Relaxed structures: amorphous SiO2/HfO2 with an oxide layer of 75% Be and 25% Mo

Each slab has the added oxide between SiO2 below and HfO2 above. Learned potentials melted, quenched and relaxed it. DFT then relaxed only its middle, for up to 12 steps.

A slab (Be6Hf24Mo2O108Si24), relaxed in r2SCAN:
164
Lattice="10.5 0 0 0 10.5 0 0 0 29" pbc="T T F"
O 1.267 0.123 5.455
O 6.557 0.323 5.65
O 2.345 2.781 5.627
O 0.49 7.967 5.56
O 9.202 10.196 5.696
O 3.813 0.568 5.767
O 9.549 5.747 5.948
Si 0.176 9.542 6.027
Si 2.338 1.19 6.085
O 1.743 5.409 6.112
O 5.148 8.707 6.056
O 7.135 4.186 6.273
O 4.388 4.452 6.34
Si 0.481 6.482 6.345
Si 5.132 10.328 6.312
O 7.004 6.656 6.369
Si 2.765 4.144 6.482
Si 8.097 5.47 6.649
Si 7.849 10.387 6.58
Si 6.256 7.944 6.987
Si 5.749 4.013 7.164
O 7.51 8.94 7.251
O 0.181 9.492 7.642
O 1.971 1.234 7.668
O 5.652 2.505 7.718
O 7.8 0.941 7.842
O 5.297 0.058 7.938
O 0.517 6.892 7.919
O 2.685 3.723 8.053
O 8.501 5.274 8.224
O 5.387 7.601 8.318
Si 6.307 1.23 8.489
O 5.978 4.854 8.554
Si 0.326 8.301 8.71
Si 2.272 2.344 8.798
Si 7.36 5.134 9.379
O 1.027 2.933 9.708
O 9.533 8.145 9.68
O 1.59 8.674 9.656
O 3.293 1.718 9.892
Si 5.498 7.255 9.881
O 6.496 1.342 10.074
O 6.883 6.442 10.201
O 7.914 4.039 10.399
O 4.187 6.463 10.437
O 8.699 10.423 10.622
O 5.733 8.661 10.662
Si 9.252 8.959 11.055
Si 7.521 0.844 11.23
Si 1.18 3.578 11.207
O 2.102 4.961 11.295
Si 1.69 8.951 11.26
Si 3.056 1.349 11.486
Si 3.104 6.207 11.63
O 2.514 10.299 11.576
Si 8.584 3.644 11.827
O 10.193 3.877 11.777
O 0.166 9.088 11.84
O 2.337 7.612 11.914
O 8.191 2.069 12.015
O 1.912 2.394 12.049
O 8.097 8.278 11.974
Si 6.547 8.799 12.057
O 4.38 1.583 12.303
O 6.695 10.415 12.309
O 7.905 4.448 13.027
O 3.947 5.922 13.02
O 5.699 7.891 13.082
Be 5.281 1.575 13.466
Be 6.631 4.208 13.752
Si 4.993 6.735 13.944
O 6.001 2.866 14.183
O 6.108 5.607 14.487
O 5.335 0.541 14.63
O 1.515 5.593 15.119
O 6.996 8.634 15.085
O 9.763 9.102 15.227
O 4.396 7.374 15.307
Be 4.078 0.225 15.446
O 2.788 9.966 15.41
Hf 6.256 1.842 15.917
O 7.829 0.567 15.961
Mo 8.198 9.294 16.047
O 0.399 0.843 16.2
Hf 7.232 5.762 16.217
Hf 1.073 9.628 16.227
O 7.551 3.803 16.37
O 8.619 7.12 16.446
O 0.02 3.574 16.559
Mo 1.175 4.952 16.642
O 4.386 1.287 16.685
Si 4.518 7.551 16.923
Be 0.265 2.017 17.12
O 5.741 6.429 17.362
O 2.589 4.381 17.518
O 5.085 8.968 17.486
O 3.201 7.072 17.682
O 0.281 6.098 17.814
O 7.678 9.04 17.939
O 6.735 2.102 18.006
O 10.311 8.894 18.012
O 2.19 9.636 18.031
O 1.619 2.058 18.078
Hf 3.258 0.857 18.236
Hf 8.274 3.433 18.304
O 7.878 5.518 18.327
O 9.616 1.904 18.392
Hf 8.863 7.444 18.477
Be 3.313 3.981 19.026
O 4.043 2.594 19.146
Be 3.561 6.805 19.205
O 4.181 5.227 19.381
Hf 6.026 9.148 19.362
O 4.651 0.172 19.556
Hf 6.051 5.815 19.587
Hf 1.075 8.961 19.564
Hf 0.593 2.291 19.722
O 9.895 4.073 19.664
Hf 5.834 1.886 19.773
Hf 0.686 5.613 19.783
O 4.883 7.52 19.784
O 6.984 3.768 20.018
O 10.128 7.316 20.046
O 7.371 7.465 20.026
O 1.968 3.923 20.112
O 2.185 7.238 20.066
O 7.122 0.327 20.192
O 1.622 0.417 20.166
O 0.797 2.124 21.805
O 6.043 2.129 21.81
O 0.788 5.628 21.808
O 6.04 5.623 21.795
O 0.79 9.118 21.81
O 6.043 9.119 21.803
O 3.321 2.122 22.003
O 8.569 2.126 21.998
O 3.314 5.623 21.997
O 8.568 5.626 22.007
O 3.318 9.121 21.998
O 8.569 9.127 22.011
Hf 2.206 0.372 22.289
Hf 7.456 0.376 22.294
Hf 2.204 3.873 22.288
Hf 7.453 3.876 22.288
Hf 2.2 7.373 22.292
Hf 7.455 7.375 22.288
Hf 4.789 2.123 23.393
Hf 10.04 2.125 23.387
Hf 4.791 5.622 23.38
Hf 10.038 5.625 23.396
Hf 4.789 9.12 23.386
Hf 10.041 9.124 23.397
O 0.834 0.375 23.76
O 3.643 0.371 23.817
O 6.082 0.372 23.761
O 8.894 0.381 23.822
O 0.833 3.876 23.76
O 3.642 3.874 23.814
O 6.083 3.88 23.761
O 8.892 3.873 23.817
O 0.832 7.375 23.77
O 3.642 7.373 23.813
O 6.082 7.369 23.756
O 8.891 7.376 23.822

A slab (Be6Hf24Mo2O108Si24), relaxed in r2SCAN:
164
Lattice="10.5 0 0 0 10.5 0 0 0 29" pbc="T T F"
O 7.506 3.908 5.408
O 5.923 6.235 5.598
O 10.264 2.8 5.686
Si 8.931 3.667 6.194
O 4.933 3.802 6.241
Si 6.281 4.722 6.169
O 3.517 6.931 6.227
O 5.306 8.948 6.24
O 1.143 0.468 6.316
O 2.437 2.69 6.322
O 4.754 1.205 6.533
O 9.44 5.187 6.504
Si 5.055 7.336 6.463
Si 0.943 2.064 6.601
O 1.452 8.335 6.722
Si 3.985 2.627 6.87
O 1.377 5.684 7.047
Si 2.263 7.018 7.23
Si 4.836 10.209 7.198
Si 1.723 9.815 7.301
O 8.547 2.899 7.577
O 3.308 9.922 7.626
O 6.855 5.044 7.659
Si 10.419 5.594 7.725
O 5.298 7.05 8.051
O 0.447 2.175 8.171
O 3.798 2.827 8.475
O 10.167 6.987 8.502
O 5.816 10.239 8.504
Si 6.586 6.3 8.643
O 7.691 7.498 8.708
O 1.031 9.946 8.722
Si 9.658 3 8.756
O 2.628 7.058 8.81
O 10.247 4.505 8.908
Si 9.095 7.594 9.506
Si 5.392 0.443 9.981
O 3.757 0.712 10.038
Si 3.874 2.352 9.993
O 9.097 2.464 10.12
O 6.534 5.617 10.111
O 9.664 8.94 10.12
Si 0.73 9.505 10.239
O 5.544 2.193 10.318
Si 2.211 6.823 10.382
O 0.941 5.848 10.623
O 8.891 6.509 10.809
O 1.734 8.329 10.762
O 3.145 3.347 11.001
O 0.811 0.265 11.213
O 6.052 10.259 11.232
O 3.357 6.024 11.26
O 6.62 7.827 11.338
Si 7.263 6.366 11.375
Be 6.081 3.197 11.537
Si 8.946 2.856 11.707
Si 10.271 5.768 11.745
O 9.81 4.242 11.946
O 7.42 3.031 12.032
Si 3.546 4.581 12.06
O 5.154 4.274 12.265
Si 6.156 9.031 12.331
O 9.479 1.592 12.504
Si 0.113 0.445 12.702
O 7.36 5.633 12.734
O 0.051 6.769 12.895
O 4.676 8.765 12.931
O 9.997 9.45 12.981
Be 5.981 5.269 13.289
O 1.986 8.811 13.379
O 2.786 4.442 13.455
Be 0.473 8.166 13.529
O 7.203 9.247 13.472
O 1.049 1.004 13.832
O 5.343 6.224 14.215
Mo 3.451 8.758 14.361
Hf 8.793 9.215 14.687
Be 0.977 2.015 14.937
O 3.365 10.42 14.97
Si 2.65 4.12 15.108
O 2.718 7.241 15.078
O 0.02 8.124 15.077
O 8.979 0.472 15.158
O 2.46 2.464 15.236
Be 9.154 1.858 15.623
O 1.292 4.878 15.636
O 7.819 2.66 15.752
Be 2.897 1.095 15.933
Hf 5.903 6.83 15.934
O 10.463 2.538 15.951
O 3.927 4.426 15.997
O 4.685 8.471 16.016
O 7.647 8.091 16.084
O 7.103 5.137 16.263
Hf 1.175 6.979 16.373
Mo 7.563 3.656 17.162
O 2.666 0.544 17.344
O 9.699 7.093 17.404
Si 8.505 8.238 17.517
O 5.185 6.021 17.601
O 2.168 8.223 17.589
O 5.53 0.194 17.714
Hf 0.569 3.795 17.671
O 9.109 4.499 17.715
O 9.074 9.711 17.715
O 5.861 3.298 17.811
O 2.359 3.064 17.925
O 1.882 5.664 17.898
Hf 3.948 9.489 17.867
Hf 4.02 4.158 18.081
O 7.905 2.179 18.492
O 0.204 2.12 18.696
O 7.519 7.662 18.679
Hf 9.304 0.659 19.183
Hf 2.239 1.368 19.225
Hf 5.969 1.403 19.151
O 4.245 7.955 19.221
Hf 9.388 6.117 19.301
O 4.152 2.449 19.375
Hf 5.828 6.665 19.376
Hf 2.267 7.002 19.354
O 0.267 4.752 19.652
O 7.416 5.291 19.722
O 3.996 5.35 19.726
O 0.405 7.416 19.678
O 3.693 10.408 19.678
O 7.429 0.039 19.819
O 0.601 10.445 19.78
O 2.213 1.076 21.38
O 5.714 1.08 21.38
O 9.214 1.075 21.381
O 2.212 6.323 21.364
O 5.709 6.327 21.363
O 9.216 6.324 21.367
O 2.213 3.794 21.565
O 5.714 3.798 21.567
O 9.217 3.794 21.563
O 2.212 9.049 21.572
O 9.212 9.048 21.571
O 5.714 9.052 21.575
Hf 0.465 4.91 21.846
Hf 3.963 4.91 21.846
Hf 7.466 4.91 21.844
Hf 0.463 10.162 21.863
Hf 3.963 10.162 21.862
Hf 7.464 10.164 21.865
Hf 2.213 2.326 22.962
Hf 5.715 2.328 22.962
Hf 9.216 2.328 22.962
Hf 2.212 7.569 22.953
Hf 5.712 7.57 22.953
Hf 9.213 7.572 22.955
O 0.466 1.029 23.339
O 3.964 1.028 23.338
O 7.464 1.03 23.339
O 0.466 6.274 23.323
O 3.961 6.273 23.321
O 7.461 6.276 23.317
O 0.463 3.472 23.381
O 3.962 3.471 23.378
O 7.467 3.473 23.377
O 0.461 8.716 23.384
O 3.961 8.714 23.383
O 7.464 8.716 23.386

A slab (Be6Hf24Mo2O108Si24), relaxed in r2SCAN:
164
Lattice="10.5 0 0 0 10.5 0 0 0 28" pbc="T T F"
O 0.204 5.249 5.004
O 2.096 7.242 5.138
O 9.776 2.42 5.259
O 7.37 8.236 5.343
O 7.091 1.838 5.405
O 10 7.893 5.36
O 4.869 7.239 5.474
O 8.949 10.359 5.468
Si 0.604 6.722 5.625
Si 10.411 3.842 5.841
Si 8.625 1.405 5.891
Si 8.78 8.806 5.941
O 4.255 3.054 6.009
Si 3.409 7.758 5.982
O 3.461 9.398 6.007
Si 6.324 7.329 6.195
Si 5.748 2.313 6.292
O 1.421 3.504 6.424
O 7.015 5.874 6.385
O 5.224 0.851 6.813
O 9.135 4.276 6.754
Si 2.862 2.906 6.931
Si 3.783 0.12 7.038
O 2.651 1.291 7
O 6.499 3.457 7.164
Si 7.624 4.631 7.208
O 0.657 6.54 7.242
O 8.755 1.414 7.534
O 3.221 7.095 7.46
O 8.639 8.682 7.59
O 6.136 8.044 7.659
Si 1.826 6.92 8.284
O 3.176 3.6 8.389
Si 7.291 8.768 8.549
O 3.758 9.966 8.499
O 7.843 4.937 8.772
O 7.026 10.352 8.797
O 1.565 8.434 8.894
Si 8.117 1.033 8.982
O 1.901 5.694 9.356
Si 2.46 9.689 9.459
O 7.543 2.412 9.566
O 1.71 0.629 9.742
Si 2.833 4.4 9.76
O 7.809 8.288 10.009
Si 7.881 3.92 10.063
O 8.945 0.276 10.178
O 4.081 5.117 10.547
O 2.256 3.185 10.689
O 9.249 3.891 10.948
O 2.978 9.192 10.891
Si 1.718 1.671 11.021
Si 8.116 9.605 10.982
O 6.693 4.351 11.069
O 5.048 7.625 11.172
O 6.561 9.96 11.463
O 0.251 1.864 11.61
Si 4.284 6.272 11.686
Si 5.639 8.811 12.128
O 2.587 0.9 12.187
Si 9.646 2.873 12.202
O 8.946 9.23 12.293
O 2.919 6.548 12.421
Si 2.893 9.818 12.372
Si 6.191 4.29 12.58
O 8.361 2.094 12.762
O 5.074 3.074 12.828
O 5.382 5.708 12.844
O 4.413 9.544 12.976
O 6.64 8.032 13.159
O 1.791 8.913 13.178
Be 2.184 7.387 13.374
O 10.272 3.693 13.493
O 7.215 4.197 13.784
Be 7.94 2.857 14.008
Hf 8.375 8.877 14.122
Be 6.131 6.924 14.176
Mo 4.561 2.892 14.613
O 9.843 7.564 14.589
O 3.45 1.643 14.784
O 10.127 9.981 14.826
O 1.915 7.108 14.886
O 4.841 7.43 14.966
Si 10.085 3.695 15.137
O 3.732 4.407 15.07
Be 9.03 6.341 15.051
O 6.947 9.855 15.114
O 7.488 6.82 15.178
Mo 0.91 8.813 15.225
O 8.729 2.699 15.377
O 2.396 9.729 15.525
O 5.94 2.531 15.661
O 9.56 5.115 15.66
O 0.879 3.212 15.93
Hf 5.278 9.248 15.87
Hf 3.465 6.237 16.061
O 4.367 0.143 17.016
O 0.693 8.552 17.019
O 5.093 5.715 17.105
Hf 7.635 2.602 17.151
Hf 7.178 6.412 17.27
O 3.444 7.949 17.315
O 6.125 8.242 17.35
O 2.332 5.155 17.425
O 1.518 1.04 17.519
O 6.906 0.794 17.645
Hf 2.008 3.098 17.593
O 7.101 4.438 17.673
Hf 2.53 9.791 17.722
O 8.844 7.113 17.971
O 9.254 2.259 18.099
O 3.968 2.891 18.178
Be 7.608 10.183 18.513
Be 2.361 5.996 18.733
O 9.11 9.927 18.713
Hf 5.189 0.938 18.826
Hf 5.214 4.52 18.84
Hf 10.494 1.03 18.929
Hf 10.248 8.072 18.921
Hf 4.821 7.872 18.994
O 6.247 2.72 19.331
O 1.167 2.786 19.333
O 3.775 6.142 19.335
O 6.348 6.389 19.303
O 1.121 6.642 19.305
O 1.131 9.711 19.329
O 3.836 9.773 19.252
O 6.411 9.786 19.432
O 5.155 1.058 21.02
O 10.407 1.059 21.019
O 5.155 4.558 21.022
O 10.406 4.557 21.017
O 5.156 8.057 21.018
O 10.405 8.064 21.018
O 2.434 1.062 21.214
O 7.684 1.056 21.219
O 2.434 4.561 21.216
O 7.682 4.555 21.216
O 2.433 8.063 21.211
O 7.683 8.059 21.217
Hf 1.32 2.811 21.502
Hf 6.569 2.805 21.505
Hf 1.32 6.313 21.499
Hf 6.569 6.307 21.504
Hf 1.317 9.812 21.5
Hf 6.569 9.808 21.505
Hf 3.903 1.059 22.605
Hf 9.157 1.057 22.607
Hf 3.906 4.56 22.607
Hf 9.156 4.556 22.603
Hf 3.903 8.061 22.602
Hf 9.156 8.06 22.605
O 2.758 2.812 23.031
O 5.2 2.808 22.979
O 8.009 2.808 23.032
O 10.451 2.811 22.975
O 2.76 6.313 23.026
O 5.202 6.312 22.978
O 8.011 6.307 23.027
O 10.452 6.312 22.972
O 2.753 9.812 23.03
O 5.194 9.808 22.973
O 8.005 9.808 23.038
O 10.447 9.812 22.975

A slab (Be6Hf24Mo2O108Si24), relaxed in r2SCAN:
164
Lattice="10.5 0 0 0 10.5 0 0 0 28" pbc="T T F"
O 7.592 0.254 5.099
O 5.003 0.852 5.089
O 8.409 8.034 5.104
O 10.147 10.115 5.325
O 2.281 0.068 5.375
O 4.732 4.597 5.539
O 7.334 5.437 5.476
O 6.743 2.852 5.645
Si 8.635 9.6 5.627
Si 6.46 1.243 5.759
O 3.147 2.494 5.843
O 2.041 4.934 5.813
Si 3.574 0.929 5.888
O 9.927 5.965 5.909
Si 8.407 6.592 5.935
Si 6.264 4.363 6.094
Si 3.355 4.049 6.227
Si 0.918 10.482 6.274
Si 0.693 5.272 6.68
O 0.814 1.424 6.996
O 8.428 9.501 7.236
O 0.218 3.897 7.345
O 3.861 0.274 7.363
O 6.341 0.931 7.352
O 7.872 6.981 7.427
O 5.873 8.886 7.543
O 0.94 9.397 7.478
O 6.105 4.55 7.726
O 3.555 4.084 7.853
O 1.153 6.205 7.908
Si 7.405 8.448 7.931
Si 5.293 10.36 8.004
Si 0.314 2.493 8.086
O 9.287 2.164 8.479
Si 4.897 4.13 8.767
Si 0.003 9.277 8.779
O 1.359 2.29 9.28
O 5.309 2.774 9.509
Si 1.185 6.599 9.471
O 0.194 7.925 9.524
O 7.702 8.531 9.495
O 9.731 10.407 9.504
O 5.261 10.428 9.607
O 4.68 5.338 9.811
O 2.661 7.03 9.829
Si 9.042 1.392 9.892
O 5 7.98 10.112
O 7.513 1.44 10.315
O 0.588 5.551 10.54
Si 4.111 6.684 10.505
Si 6.342 2.535 10.767
Si 1.165 2.018 10.884
Si 5.107 9.402 10.879
O 10.032 1.908 11.045
Si 7.657 8.079 11.077
O 6.986 3.895 11.229
O 7.234 6.583 11.284
O 1.873 0.758 11.492
O 1.711 3.378 11.541
O 9.016 8.541 11.75
O 6.559 9.231 11.757
O 5.432 1.797 11.881
Si 0.88 4.709 11.909
Be 7.073 5.229 11.926
O 4.001 9.795 11.903
O 4.04 6.601 12.065
Be 3.093 0.412 12.298
O 9.976 4.253 12.582
O 1.792 5.402 13.032
O 0.756 8.551 13.057
Be 3.286 6.115 13.235
Be 6.965 9.941 13.218
Si 5.169 1.58 13.473
O 3.525 1.345 13.595
O 6.94 5.16 13.566
O 9.05 6.703 13.637
Mo 9.672 8.384 13.61
O 8.828 2.229 13.94
O 8.367 9.852 13.88
O 6.088 0.382 13.995
Si 9.847 3.434 13.991
O 4.141 4.917 14.055
O 5.659 2.884 14.276
Be 8.316 5.562 14.312
Si 5.688 4.491 14.398
O 0.926 3.087 14.487
O 2.656 6.78 14.708
O 4.882 8.221 14.715
O 2.513 9.717 14.82
Hf 2.236 4.662 15.012
Hf 1.902 1.159 15.139
O 9.307 4.559 15.071
O 0.046 0.631 15.251
Hf 8.65 0.86 15.438
O 9.958 8.383 15.421
Mo 3.383 8.289 15.477
O 5.994 4.86 15.928
O 3.057 3.256 16.31
O 1.208 5.221 16.538
O 8.456 2.537 16.802
O 8.031 9.894 16.788
O 2.066 0.871 17.022
O 8.516 6.291 16.955
O 1.66 7.903 17.093
O 3.948 9.063 17.097
Hf 9.806 4.571 17.213
O 3.913 6.335 17.171
Hf 4.732 4.246 17.325
Hf 10.077 8.001 17.365
O 5.526 2.434 17.674
Be 4.44 7.721 17.94
O 0.443 3.137 18.077
Hf 2.224 2.526 18.346
Hf 2.115 6.235 18.342
O 5.981 7.859 18.322
O 0.257 9.599 18.322
O 0.114 6.269 18.395
Hf 2.201 9.668 18.386
Hf 7.301 2.715 18.458
Hf 7.292 6.259 18.525
Hf 7.243 9.55 18.509
O 6.047 4.731 18.699
O 3.126 4.359 18.832
O 8.553 4.435 18.91
O 7.931 0.897 19.047
O 8.512 8.054 18.965
O 3.148 0.868 19.121
O 3.237 7.873 19.085
O 2.022 2.67 20.653
O 7.271 2.673 20.664
O 2.02 6.174 20.657
O 7.267 6.176 20.67
O 2.018 9.665 20.653
O 7.266 9.669 20.666
O 4.551 2.669 20.854
O 9.798 2.671 20.858
O 4.55 6.169 20.851
O 9.796 6.171 20.858
O 4.547 9.667 20.859
O 9.794 9.667 20.862
Hf 3.438 0.918 21.136
Hf 8.686 0.919 21.148
Hf 3.436 4.419 21.136
Hf 3.433 7.917 21.139
Hf 8.684 4.42 21.151
Hf 8.68 7.919 21.152
Hf 0.776 2.667 22.241
Hf 6.021 2.668 22.248
Hf 0.771 6.168 22.244
Hf 0.774 9.665 22.243
Hf 6.015 6.168 22.251
Hf 6.019 9.667 22.251
O 2.069 0.915 22.607
O 7.316 0.921 22.619
O 2.069 4.415 22.61
O 7.316 4.416 22.625
O 2.069 7.921 22.617
O 7.316 7.923 22.631
O 4.874 0.92 22.67
O 10.129 0.919 22.671
O 4.872 4.421 22.668
O 10.128 4.421 22.672
O 4.872 7.915 22.67
O 10.127 7.916 22.675

A slab (Be6Hf24Mo2O108Si24), relaxed in r2SCAN:
164
Lattice="10.5 0 0 0 10.5 0 0 0 29" pbc="T T F"
O 1.678 7.81 5.479
O 2.26 10.498 5.711
O 1.025 2.388 5.921
O 9.948 6.637 5.944
O 1.518 5.007 5.976
O 4.038 8.484 6.131
O 7.526 5.428 6.25
Si 2.509 8.99 6.237
Si 1.042 6.544 6.26
Si 2.102 1.363 6.587
O 3.497 2.172 6.577
O 5.216 6.1 6.611
O 5.687 0.768 6.737
O 5.747 3.474 6.651
Si 0.705 3.779 6.696
O 9.637 4.157 6.67
Si 9.001 5.64 6.798
Si 6.244 4.941 7.097
Si 4.938 7.596 7.139
Si 4.978 2.168 7.191
O 6.199 8.6 7.411
O 2.074 9.091 7.789
O 1.365 6.654 7.859
Si 6.011 10.142 7.878
O 1.629 1.094 8.135
O 0.963 3.523 8.298
O 8.922 6.267 8.29
O 7.383 0.137 8.546
O 4.189 7.248 8.507
O 9.574 1.588 8.595
O 6.573 4.87 8.704
O 4.911 2.234 8.834
Si 1.471 7.997 8.785
Si 0.591 2.062 8.939
O 4.709 10.22 8.904
O 10.448 8.305 9.212
Si 8.236 1.189 9.414
Si 9.114 7.386 9.537
O 7.292 2.467 9.656
Si 4.324 1.018 9.803
Be 1.32 3.917 9.914
Si 7.245 4.045 9.941
O 7.728 8.157 10.002
O 8.819 4.352 10.141
Si 3.954 7.195 10.106
O 2.425 7.791 10.107
O 2.872 0.552 10.312
O 0.984 2.528 10.405
O 0.897 5.209 10.416
O 8.767 0.541 10.766
O 4.011 5.706 10.798
O 5.232 7.921 10.799
Si 9.948 5.075 11.049
O 9.419 6.649 11.022
O 5.026 1.552 11.145
O 6.391 4.524 11.227
Si 6.71 8.324 11.312
O 0.754 0.074 11.69
Si 2.331 0.269 11.84
Si 4.99 5.006 11.915
Si 9.669 10.493 12.013
O 6.429 9.751 12.058
O 9.28 8.975 12.237
Si 4.34 2.093 12.515
O 9.932 4.399 12.495
O 7.334 7.302 12.489
Be 9.065 7.521 12.509
O 4.304 3.699 12.554
O 3.115 9.572 12.551
O 2.803 1.622 12.674
O 5.274 6.019 13.147
O 9.352 0.974 13.253
Si 5.954 10.368 13.492
O 5.358 1.378 13.556
Si 6.67 6.484 13.842
O 9.633 6.832 13.829
Be 3.419 9.46 14.038
O 7.534 5.177 14.218
Hf 9.456 4.761 14.303
O 4.966 9.448 14.42
O 7.205 10.354 14.524
Be 10.135 7.924 14.752
O 9.91 9.442 15.02
O 6.638 7.478 15.095
Hf 8.955 0.766 15.152
O 9.619 2.835 15.24
O 3.176 6.189 15.161
O 2.438 9.606 15.161
O 0.614 4.87 15.514
O 0.733 7.496 15.827
O 6.811 2.768 15.854
Hf 6.399 9.19 16.127
Mo 1.968 6.141 16.318
O 2.366 1.766 16.376
Hf 0.998 9.546 16.359
Hf 0.782 2.943 16.472
O 10.374 0.835 16.786
O 7.875 10.445 16.874
O 2.197 4.451 17.274
O 5.073 10.21 17.314
Mo 6.392 3.375 17.386
O 5.909 5.128 17.392
O 2.613 7.059 17.715
Hf 3.49 0.979 17.825
O 9.916 8.83 17.884
O 5 2.453 18.014
O 9.672 6.105 18.03
O 6.508 8.069 17.991
O 2.224 9.842 18.029
O 0.016 3.032 18.348
O 7.858 3.238 18.391
Hf 9.207 10.495 18.495
Be 10.228 7.454 18.555
Hf 5.822 6.379 19.015
Be 0.869 1.929 19.125
O 2.383 2.313 19.053
Hf 9.329 4.633 19.187
Hf 5.758 9.592 19.241
Hf 2.466 4.3 19.293
Hf 2.506 8.486 19.477
O 7.53 0.034 19.645
O 0.297 0.649 19.643
O 0.806 7.695 19.617
O 4.516 7.945 19.567
O 4.117 0.168 19.712
O 4.13 5.34 19.665
O 7.539 5.663 19.746
O 0.733 5.073 19.824
O 2.368 4.176 21.396
O 5.87 4.176 21.398
O 9.37 4.178 21.399
O 2.37 9.426 21.385
O 5.867 9.429 21.386
O 9.37 9.431 21.384
O 2.369 1.452 21.58
O 5.869 1.453 21.583
O 9.369 1.457 21.581
O 2.37 6.7 21.591
O 5.87 6.701 21.589
O 9.37 6.703 21.579
Hf 0.618 0.338 21.867
Hf 4.118 0.336 21.866
Hf 7.619 0.339 21.866
Hf 0.618 5.586 21.88
Hf 4.119 5.586 21.881
Hf 7.62 5.585 21.881
Hf 2.369 2.918 22.976
Hf 5.869 2.918 22.978
Hf 9.37 2.919 22.979
Hf 2.37 8.175 22.972
Hf 5.87 8.175 22.972
Hf 9.37 8.173 22.966
O 0.618 9.464 23.338
O 4.117 9.465 23.339
O 7.616 9.464 23.335
O 0.619 1.769 23.398
O 4.117 1.77 23.396
O 7.619 1.769 23.4
O 0.62 4.212 23.352
O 4.118 4.212 23.35
O 7.618 4.211 23.354
O 0.615 7.024 23.401
O 4.12 7.025 23.404
O 7.623 7.026 23.401

A slab (Be6Hf24Mo2O108Si24), relaxed in r2SCAN:
164
Lattice="10.5 0 0 0 10.5 0 0 0 29" pbc="T T F"
O 0.426 2.668 5.439
O 5.72 2.302 5.504
O 3.056 2.138 5.561
O 8.345 2.953 5.591
O 6.562 4.777 6.07
Si 6.883 3.196 6.199
Si 9.728 3.36 6.3
Si 4.426 1.811 6.352
Si 1.737 2.535 6.395
O 10.031 4.957 6.425
O 4.343 6.039 6.394
O 3.531 8.483 6.472
O 1.696 6.511 6.573
O 4.562 0.267 6.729
Si 3.181 6.99 6.974
Si 5.746 5.693 7.119
O 1.871 3.975 7.163
Si 0.891 5.282 7.265
O 1.403 1.349 7.471
O 6.633 6.939 7.607
Si 4.098 9.515 7.595
O 4.299 2.592 7.775
O 6.863 2.815 7.794
O 9.836 2.84 7.854
O 9.449 0.381 8.329
Si 0.095 1.511 8.427
O 5.412 4.876 8.48
O 5.341 8.984 8.484
Si 5.512 3.273 8.594
O 3.284 7.019 8.609
O 7.892 8.933 8.656
O 2.936 9.624 8.747
O 0.522 5.616 8.803
Si 6.588 8.017 8.811
Si 8.77 9.977 9.476
Si 3.01 8.241 9.664
O 0.552 1.688 9.955
Si 10.15 5.21 10.13
O 5.463 2.876 10.154
O 8.71 4.507 10.198
O 6.577 7.482 10.311
O 9.9 9.247 10.331
O 1.624 7.968 10.369
O 7.939 0.369 10.567
O 4.104 8.173 10.841
O 9.946 6.626 10.891
O 0.577 4.152 11.009
Si 0.186 8.043 11.015
Si 0.378 2.574 11.283
Si 5.482 7.648 11.483
Be 8.547 3.931 11.588
O 9.238 2.373 11.746
Si 5.193 2.52 11.716
O 3.987 1.444 11.817
Si 8.061 1.161 11.969
O 5.42 6.146 12.097
O 6.67 1.959 12.232
O 1.413 2.098 12.383
O 4.702 3.79 12.629
O 0.239 8.296 12.602
O 5.95 8.705 12.625
O 2.242 10.113 12.737
Si 2.683 1.135 12.776
O 8.42 4.499 12.992
O 8.554 0.259 13.212
Mo 4.354 5.465 13.509
Be 1.254 9.2 13.474
O 2.515 5.536 13.619
Be 9.896 7.383 13.584
O 4.187 7.363 13.907
O 10.497 6.089 14.092
Si 5.201 8.612 14.087
O 3.114 1.66 14.279
O 8.837 8.253 14.305
Si 9.176 9.878 14.444
O 4.524 10.023 14.444
Si 1.48 6.377 14.644
O 0.278 9.993 14.58
O 1.671 8.012 14.724
Mo 8.548 4.279 14.789
O 5.074 5.151 14.997
O 7.193 3.353 15.118
Si 3.668 0.559 15.323
O 6.186 8.299 15.286
O 9.882 3.198 15.421
O 8.276 5.853 15.627
Be 1.206 9.206 15.722
O 8.531 10.167 15.888
O 2.362 10.331 15.99
O 1.765 5.751 16.089
Hf 7.816 7.782 16.193
O 4.477 1.125 16.602
Be 0.083 2.589 16.652
O 0.807 8.976 17.384
O 0.125 1.185 17.469
O 6.725 6.815 17.628
O 0.651 3.601 17.676
O 9.064 8.173 17.738
O 7.272 1.365 17.795
O 7.007 9.361 17.796
Hf 8.815 0.088 17.904
O 3.802 4.026 17.854
Hf 2.027 5.158 17.902
Hf 5.559 0.21 18.05
O 6.979 4.138 17.98
O 3.845 9.509 18.042
Hf 2.029 10.396 18.001
Hf 5.451 5.382 18.287
O 3.47 6.555 18.344
O 0.539 6.167 18.878
Hf 0.002 8.079 19.203
O 2.146 1.521 19.261
Hf 7.262 2.793 19.308
Hf 7.288 7.941 19.339
O 5.362 1.647 19.428
Hf 0.276 2.631 19.406
O 9.046 1.637 19.452
Hf 3.724 2.861 19.479
Be 9.682 5.586 19.475
Hf 3.949 8.099 19.485
O 1.917 9.112 19.748
O 9.231 4.154 19.82
O 5.574 6.822 19.782
O 9.017 9.504 19.791
O 2.013 4.079 19.888
O 5.402 4.141 19.947
O 8.891 6.811 19.88
O 5.575 9.392 19.874
O 0.245 2.953 21.535
O 3.747 2.953 21.531
O 7.255 2.951 21.535
O 0.244 8.205 21.524
O 3.746 8.206 21.525
O 7.25 8.2 21.526
O 0.244 0.232 21.718
O 3.749 0.232 21.721
O 7.248 0.228 21.716
O 0.243 5.479 21.726
O 3.744 5.478 21.728
O 7.247 5.477 21.727
Hf 1.992 4.364 22.017
Hf 5.495 4.366 22.018
Hf 8.995 4.361 22.021
Hf 1.995 9.617 22.005
Hf 5.497 9.614 22.008
Hf 8.996 9.611 22.004
Hf 0.245 1.696 23.114
Hf 3.748 1.7 23.113
Hf 7.248 1.693 23.114
Hf 0.244 6.952 23.11
Hf 3.743 6.953 23.111
Hf 7.246 6.95 23.113
O 1.996 0.55 23.533
O 5.5 0.55 23.537
O 8.994 0.545 23.534
O 1.997 2.991 23.488
O 5.495 2.992 23.488
O 8.996 2.988 23.496
O 1.992 5.803 23.541
O 5.495 5.806 23.54
O 8.993 5.801 23.544
O 1.992 8.245 23.477
O 5.492 8.246 23.483
O 8.995 8.243 23.483
